Relaxed structures: I4/mcm RbN3(001) on I-42m Cu2HgSiTe4(001)

1 cell of RbN3(001) on 1 of Cu2HgSiTe4(001), with [010] along [100]; the film is strained by −2.1% and −2.1% in the plane and +2.4% along its normal. The learned potential PET-MAD placed the film on the substrate, for up to three pairs of terminations. DFT then relaxed up to 6 Å on each side of the interface, with the rest of the substrate held and the rest of the film rigid, and the same atoms of each slab alone.

The interface (8 Cu, 4 Hg, 30 N, 10 Rb, 4 Si and 16 Te atoms), relaxed in r2SCAN+rVV10:
72
Lattice="6.1213 0 0 0 6.1213 0 0 0 56" pbc="T T F"
Cu 3.059 0.046 7.191
Te 4.968 1.529 7.219
Te 1.196 4.625 7.219
Hg 3.053 3.045 8.716
Si 6.12 6.12 8.882
Te 1.426 1.411 10.443
Te 4.687 4.707 10.435
Cu 3.061 0 11.788
Cu 0 3.061 11.788
Te 4.463 1.659 13.138
Te 1.659 4.463 13.138
Hg 0 0 14.736
Si 3.061 3.061 14.736
Te 1.659 1.659 16.334
Te 4.463 4.463 16.334
Cu 3.061 0 17.684
Cu 0 3.061 17.684
Te 4.719 1.402 19.035
Te 1.402 4.719 19.035
Si 0 0 20.633
Hg 3.061 3.061 20.633
Te 1.402 1.402 22.23
Te 4.719 4.719 22.23
Cu 3.061 0 23.581
Cu 0 3.061 23.581
Te 4.468 1.666 24.911
Te 1.608 4.499 24.944
Si 3.052 3.088 26.49
Hg 6.102 0.065 26.617
Te 1.964 1.514 28.127
Te 4.42 4.433 28.122
Cu 5.788 2.396 28.465
N 5.139 1.247 30.022
N 5.871 0.375 30.363
N 0.473 5.639 30.685
Rb 3.176 5.999 31.704
Rb 0.269 3.068 31.873
N 4.07 2.129 33.616
N 1.034 0.76 33.717
N 3.271 2.99 33.672
N 2.47 3.853 33.723
N 5.429 5.282 33.736
N 0.17 6.082 33.729
Rb 0.166 3.018 35.524
Rb 3.229 6.084 35.642
N 5.675 0.966 37.474
N 2.22 2.402 37.481
N 3.227 3.009 37.482
N 4.232 3.619 37.484
N 0.765 5.072 37.487
N 0.159 6.08 37.481
Rb 3.226 6.077 39.274
Rb 0.164 3.011 39.455
N 1.171 0.559 41.249
N 3.22 3.019 41.246
N 2.614 4.026 41.24
N 5.28 5.463 41.247
N 0.166 6.07 41.248
N 3.826 2.011 41.252
Rb 0.165 3.017 43.039
Rb 3.224 6.071 43.22
N 2.355 2.206 45.028
N 3.217 3.004 45.028
N 4.078 3.804 45.037
N 5.483 0.818 45.054
N 0.969 5.226 45.054
N 0.166 6.083 45.058
Rb 0.15 3.032 46.978
Rb 3.25 6.058 46.953
N 5.688 5.506 48.339
N 0.403 0.187 48.552
N 1.239 0.99 48.75

The strained slab of I4/mcm RbN3(001) alone (30 N and 10 Rb atoms), relaxed in r2SCAN+rVV10:
40
Lattice="6.1213 0 0 0 6.1213 0 0 0 32" pbc="T T F"
N 1.189 5.044 6.672
N 0.381 5.883 6.831
N 5.693 0.602 7.002
Rb 0.153 3.012 8.394
Rb 3.252 6.112 8.355
N 1.03 0.773 10.283
N 4.032 2.18 10.303
N 3.225 3.037 10.306
N 2.418 3.894 10.301
N 5.442 5.277 10.284
N 0.175 6.086 10.282
Rb 0.171 3.026 12.131
Rb 3.232 6.088 12.248
N 5.68 0.97 14.111
N 2.225 2.407 14.118
N 3.232 3.014 14.119
N 4.237 3.624 14.12
N 0.77 5.077 14.123
N 0.164 6.084 14.117
Rb 3.231 6.082 15.91
Rb 0.169 3.015 16.091
N 1.176 0.563 17.886
N 3.831 2.016 17.889
N 3.225 3.023 17.883
N 2.619 4.031 17.877
N 5.286 5.468 17.883
N 0.171 6.074 17.884
Rb 0.171 3.021 19.676
Rb 3.229 6.076 19.857
N 5.488 0.823 21.691
N 2.36 2.211 21.665
N 3.222 3.009 21.664
N 4.083 3.809 21.674
N 0.974 5.23 21.691
N 0.171 6.088 21.695
Rb 0.155 3.037 23.614
Rb 3.255 6.063 23.59
N 5.693 5.511 24.975
N 0.408 0.192 25.188
N 1.244 0.994 25.387

The interface (8 Cu, 4 Hg, 30 N, 10 Rb, 4 Si and 16 Te atoms), relaxed in r2SCAN+rVV10:
72
Lattice="6.1213 0 0 0 6.1213 0 0 0 56" pbc="T T F"
Cu 3.059 0.046 7.229
Te 4.968 1.529 7.257
Te 1.196 4.625 7.257
Hg 3.053 3.045 8.754
Si 6.12 6.12 8.92
Te 1.426 1.411 10.481
Te 4.687 4.707 10.473
Cu 3.061 0 11.826
Cu 0 3.061 11.826
Te 4.463 1.659 13.176
Te 1.659 4.463 13.176
Hg 0 0 14.774
Si 3.061 3.061 14.774
Te 1.659 1.659 16.372
Te 4.463 4.463 16.372
Cu 3.061 0 17.722
Cu 0 3.061 17.722
Te 4.719 1.402 19.073
Te 1.402 4.719 19.073
Si 0 0 20.671
Hg 3.061 3.061 20.671
Te 1.402 1.402 22.268
Te 4.719 4.719 22.268
Cu 3.061 0 23.619
Cu 0 3.061 23.619
Te 4.49 1.629 24.973
Te 1.636 4.48 24.963
Si 3.044 3.038 26.51
Hg 0.027 6.112 26.658
Te 4.335 4.471 28.134
Te 1.749 1.662 28.204
Cu 0.232 3.382 29.196
Rb 4.657 0.996 30.341
N 0.038 3.601 31.146
N 1.104 0.614 31.72
N 5.425 4.299 31.764
N 1.964 1.363 32.003
N 2.834 2.106 32.285
N 4.728 4.976 32.411
Rb 2.079 4.61 33.656
Rb 5.237 1.579 33.859
N 2.994 0.751 35.649
N 2.149 1.569 35.653
N 1.301 2.385 35.657
N 4.394 3.776 35.701
N 5.197 4.635 35.697
N 6.003 5.493 35.691
Rb 2.141 4.634 37.463
Rb 5.195 1.571 37.644
N 1.526 0.567 39.436
N 2.133 1.574 39.437
N 2.743 2.579 39.438
N 0.09 4.022 39.429
N 5.204 4.628 39.435
N 4.196 5.233 39.441
Rb 5.201 1.573 41.228
Rb 2.135 4.632 41.409
N 3.15 0.961 43.195
N 2.143 1.567 43.201
N 1.135 2.173 43.207
N 4.587 3.628 43.202
N 5.194 4.635 43.202
N 5.804 5.639 43.204
Rb 5.197 1.576 45.136
Rb 2.164 4.628 45.255
N 1.311 0.784 47.033
N 2.168 1.586 47.082
N 3.025 2.389 47.13
N 6.024 3.778 47.069
N 5.225 4.64 47.082
N 4.423 5.499 47.095
Rb 5.26 1.578 48.729

The strained slab of I4/mcm RbN3(001) alone (30 N and 10 Rb atoms), relaxed in r2SCAN+rVV10:
40
Lattice="6.1213 0 0 0 6.1213 0 0 0 32" pbc="T T F"
Rb 5.226 1.59 6.803
N 1.276 0.804 8.427
N 2.152 1.589 8.408
N 3.027 2.374 8.385
N 5.991 3.771 8.419
N 5.208 4.648 8.409
N 4.425 5.526 8.398
Rb 2.15 4.639 10.184
Rb 5.2 1.581 10.403
N 2.99 0.758 12.204
N 2.141 1.573 12.203
N 1.292 2.387 12.202
N 4.389 3.785 12.213
N 5.203 4.635 12.204
N 6.016 5.485 12.194
Rb 2.137 4.632 14.007
Rb 5.191 1.57 14.188
N 1.522 0.565 15.98
N 2.129 1.573 15.981
N 2.739 2.577 15.983
N 0.086 4.021 15.974
N 5.199 4.626 15.98
N 4.192 5.232 15.986
Rb 5.197 1.572 17.773
Rb 2.131 4.63 17.954
N 3.146 0.96 19.739
N 2.139 1.565 19.745
N 4.583 3.626 19.746
N 5.19 4.633 19.747
N 5.8 5.638 19.748
N 1.131 2.171 19.751
Rb 5.193 1.575 21.681
Rb 2.16 4.626 21.8
N 1.307 0.783 23.577
N 2.164 1.585 23.626
N 6.02 3.776 23.613
N 5.221 4.638 23.627
N 4.419 5.497 23.639
N 3.021 2.387 23.674
Rb 5.256 1.576 25.274
